Relaxed surfaces of Fe2Co2Ga (R-3m)

Miller indices refer to the conventional cell with roughly a = 4.0 Å, c = 12.5 Å. A slab's termination, or an adsorbate's site, needn't be the most stable one. Unless it was free, the lattice is the bulk crystal's, which may come from another functional.

A (01-15) slab (10 Co, 10 Fe and 5 Ga atoms, net moment 44.2 μB), relaxed in r2SCAN:
25
Lattice="4.0233 0 0 2.0117 7.1516 0 0 0 22.4237" pbc="T T F"
Ga 4.023 2.969 7.014
Fe 4.023 5.731 7.109
Co 2.012 1.525 7.178
Co 2.012 4.409 7.244
Fe 4.023 0.175 7.281
Fe 2.012 2.942 9.123
Co 2.012 5.851 9.142
Ga 2.012 0.152 9.203
Co 4.023 1.611 9.209
Fe 4.023 4.48 9.217
Fe 4.023 0.132 11.137
Co 4.023 3.034 11.182
Ga 2.012 4.479 11.212
Co 4.023 5.924 11.242
Fe 2.012 1.674 11.286
Co 2.012 0.195 13.215
Ga 4.023 1.654 13.221
Fe 4.023 4.477 13.206
Co 2.012 3.106 13.282
Fe 2.012 6.016 13.3
Fe 2.012 1.631 15.142
Co 4.023 0.282 15.246
Co 2.012 4.549 15.18
Fe 4.023 3.227 15.314
Ga 4.023 5.989 15.41

A (01-15) slab with O added as an adsorbate (20 Co, 20 Fe, 10 Ga and 1 O atoms, net moment 89.2 μB), relaxed in r2SCAN with the first 30 atoms held:
51
Lattice="2.0117 7.1516 0 -8.0467 0 0 0 0 22.4237" pbc="T T F"
Ga -4.023 2.969 5.764
Ga 0 2.969 5.764
Co -6.035 1.525 5.928
Co -2.012 1.525 5.928
Fe -4.023 5.731 5.859
Fe 0 5.731 5.859
Fe -4.023 0.175 6.031
Fe 0 0.175 6.031
Co -6.035 4.409 5.994
Co -2.012 4.409 5.994
Fe -6.035 2.942 7.873
Fe -2.012 2.942 7.873
Co -6.035 5.851 7.892
Co -2.012 5.851 7.892
Ga -6.035 0.152 7.953
Ga -2.012 0.152 7.953
Co -4.023 1.611 7.959
Co 0 1.611 7.959
Fe -4.023 4.48 7.967
Fe 0 4.48 7.967
Fe -4.023 0.132 9.887
Fe 0 0.132 9.887
Co -4.023 3.034 9.932
Co 0 3.034 9.932
Fe -6.035 1.674 10.036
Fe -2.012 1.674 10.036
Ga -6.035 4.479 9.962
Ga -2.012 4.479 9.962
Co -4.023 5.924 9.992
Co 0 5.924 9.992
Ga -4.026 1.633 11.937
Fe -4.032 4.491 11.923
Fe 0.004 4.46 11.941
Co -6.032 0.214 11.99
Co -2.019 0.213 11.992
Ga 0.001 1.661 11.982
Fe -6.041 6.028 12.046
Fe -2.008 5.999 12.027
Co -6.019 3.09 12.064
Co -2.031 3.088 12.061
Co -6.072 4.561 13.917
Co -1.998 4.572 13.913
Co -4.022 0.112 14.006
Co 0 0.32 14
Fe -5.995 1.635 14.026
Fe -2.074 1.645 14.011
Fe -0.004 3.208 14.062
Fe -4.026 3.365 14.085
Ga -4.071 5.976 14.134
Ga 0.032 5.979 14.145
O -4.075 1.731 14.966

A (01-15) slab with O added as an adsorbate (20 Co, 20 Fe, 10 Ga and 1 O atoms, net moment 89.2 μB), relaxed in r2SCAN with the first 30 atoms held:
51
Lattice="2.0117 7.1516 0 -8.0467 0 0 0 0 22.4237" pbc="T T F"
Ga -4.023 2.969 5.764
Ga 0 2.969 5.764
Co -6.035 1.525 5.928
Co -2.012 1.525 5.928
Fe -4.023 5.731 5.859
Fe 0 5.731 5.859
Fe -4.023 0.175 6.031
Fe 0 0.175 6.031
Co -6.035 4.409 5.994
Co -2.012 4.409 5.994
Fe -6.035 2.942 7.873
Fe -2.012 2.942 7.873
Co -6.035 5.851 7.892
Co -2.012 5.851 7.892
Ga -6.035 0.152 7.953
Ga -2.012 0.152 7.953
Co -4.023 1.611 7.959
Co 0 1.611 7.959
Fe -4.023 4.48 7.967
Fe 0 4.48 7.967
Fe -4.023 0.132 9.887
Fe 0 0.132 9.887
Co -4.023 3.034 9.932
Co 0 3.034 9.932
Fe -6.035 1.674 10.036
Fe -2.012 1.674 10.036
Ga -6.035 4.479 9.962
Ga -2.012 4.479 9.962
Co -4.023 5.924 9.992
Co 0 5.924 9.992
Co -6.029 0.196 11.951
Co -2.015 0.202 11.956
Ga -4.027 1.665 11.976
Ga 0.006 1.658 11.976
Co -6.036 3.107 12.012
Fe -4.029 4.466 11.972
Fe 0.008 4.466 11.973
Fe -6.038 6.021 12.026
Co -2.009 3.111 12.053
Fe -2.006 6.009 12.055
Fe -6.042 1.551 13.935
Fe -2.008 1.649 13.899
Co -6.037 4.683 13.933
Co -0.016 0.249 13.969
Co -4.001 0.279 13.977
Co -2.013 4.513 13.953
Ga -3.981 6.013 14.128
Ga -0.04 6.004 14.147
Fe -4.096 3.214 14.158
Fe 0.077 3.207 14.15
O -6.028 3.095 15.004

A (01-15) slab (20 Co, 20 Fe and 10 Ga atoms, net moment 88.9 μB), relaxed in r2SCAN with the first 30 atoms held:
50
Lattice="2.0117 7.1516 0 -8.0467 0 0 0 0 22.4237" pbc="T T F"
Ga -4.023 2.969 5.764
Ga 0 2.969 5.764
Co -6.035 1.525 5.928
Co -2.012 1.525 5.928
Fe -4.023 5.731 5.859
Fe 0 5.731 5.859
Fe -4.023 0.175 6.031
Fe 0 0.175 6.031
Co -6.035 4.409 5.994
Co -2.012 4.409 5.994
Fe -6.035 2.942 7.873
Fe -2.012 2.942 7.873
Co -6.035 5.851 7.892
Co -2.012 5.851 7.892
Ga -6.035 0.152 7.953
Ga -2.012 0.152 7.953
Co -4.023 1.611 7.959
Co 0 1.611 7.959
Fe -4.023 4.48 7.967
Fe 0 4.48 7.967
Fe -4.023 0.132 9.887
Fe 0 0.132 9.887
Co -4.023 3.034 9.932
Co 0 3.034 9.932
Fe -6.035 1.674 10.036
Fe -2.012 1.674 10.036
Ga -6.035 4.479 9.962
Ga -2.012 4.479 9.962
Co -4.023 5.924 9.992
Co 0 5.924 9.992
Co -6.033 0.191 11.961
Co -2.012 0.194 11.964
Ga -4.023 1.656 11.973
Ga 0.001 1.654 11.974
Co -6.035 3.106 12.034
Co -2.011 3.107 12.035
Fe -4.024 4.473 11.959
Fe 0.002 4.474 11.958
Fe -6.034 6.015 12.049
Fe -2.011 6.014 12.051
Fe -6.035 1.623 13.891
Fe -2.011 1.631 13.894
Co -2.012 4.544 13.932
Co -6.034 4.55 13.935
Co -4.023 0.277 13.996
Co 0.001 0.277 14
Fe -4.025 3.224 14.073
Fe 0.005 3.227 14.072
Ga -4.021 5.989 14.163
Ga -0.001 5.99 14.158
